Relaxed point defects in Cu2In2SeS3 (C2)

Each is one defect in a periodic cell, named by the atoms that it adds and removes. Nearby atoms may have rearranged, and its site needn't be the most stable one. Unless it was free, the lattice is the bulk crystal's, which may come from another functional.

One S vacancy (Cu16In16S23Se8), relaxed in r2SCAN:
63
Lattice="0 -11.1854 0 10.0938 0 5.0041 -15.0358 16.7782 5.016" pbc="T T T"
In -1.891 -2.929 0.647
In -1.748 2.539 1.106
S -3.845 -1.505 1.322
S 2.517 -9.813 1.351
S 2.463 -4.258 1.39
S -3.782 4.096 1.409
Cu 1.157 -0.322 1.831
Cu 0.681 -5.626 1.956
Cu -5.642 -2.805 1.98
Cu -5.601 2.842 1.979
S -1.232 -4.444 2.503
Cu 3.136 -8.344 3.027
Cu 3.177 -2.807 3.028
Cu -3.147 5.56 3.05
Cu -3.621 -0.321 3.175
S 1.317 -7.089 3.598
S -4.929 6.928 3.616
S 1.38 -1.505 3.684
S -4.983 1.372 3.655
S 7.71 -9.783 3.835
In -0.717 2.539 3.902
In 5.747 -0.043 4.344
In 5.757 -5.743 4.402
In -0.575 -2.929 4.36
In -6.887 -0.106 4.39
In -6.845 5.494 4.353
In -13.115 13.88 4.385
Se 10.041 -6.901 5.005
Se 3.815 -4.115 5.006
Se -2.454 -1.249 5.019
Se 3.815 1.545 5.005
Se -8.788 1.555 4.953
Se -2.413 4.284 5.004
Se -8.713 7.147 5.07
In 1.871 5.443 5.609
In -10.615 5.487 5.633
In -4.386 8.287 5.637
In 1.882 -0.043 5.666
In -4.349 2.734 5.684
In -10.656 11.087 5.669
S -0.081 1.402 6.176
S -6.293 4.154 6.401
S 0.003 6.931 6.399
S -6.291 9.72 6.404
Cu -1.751 0.082 7.016
Cu -1.778 5.589 6.979
Cu -8.073 13.985 6.973
Cu -8.02 8.368 7.14
S 2.56 -1.6 7.503
S 2.557 3.969 7.506
S -3.691 6.77 7.489
S -9.965 9.562 7.52
S -3.716 12.363 7.537
S -9.968 15.178 7.523
Cu 0.613 2.775 7.887
Cu -5.656 5.675 8.011
Cu -5.63 11.183 8.046
Cu 0.666 8.392 8.053
S -1.116 4.128 8.622
S -1.114 9.747 8.625
S -7.41 12.524 8.627
In -3.059 8.327 9.342
Se -4.954 15.529 10.007
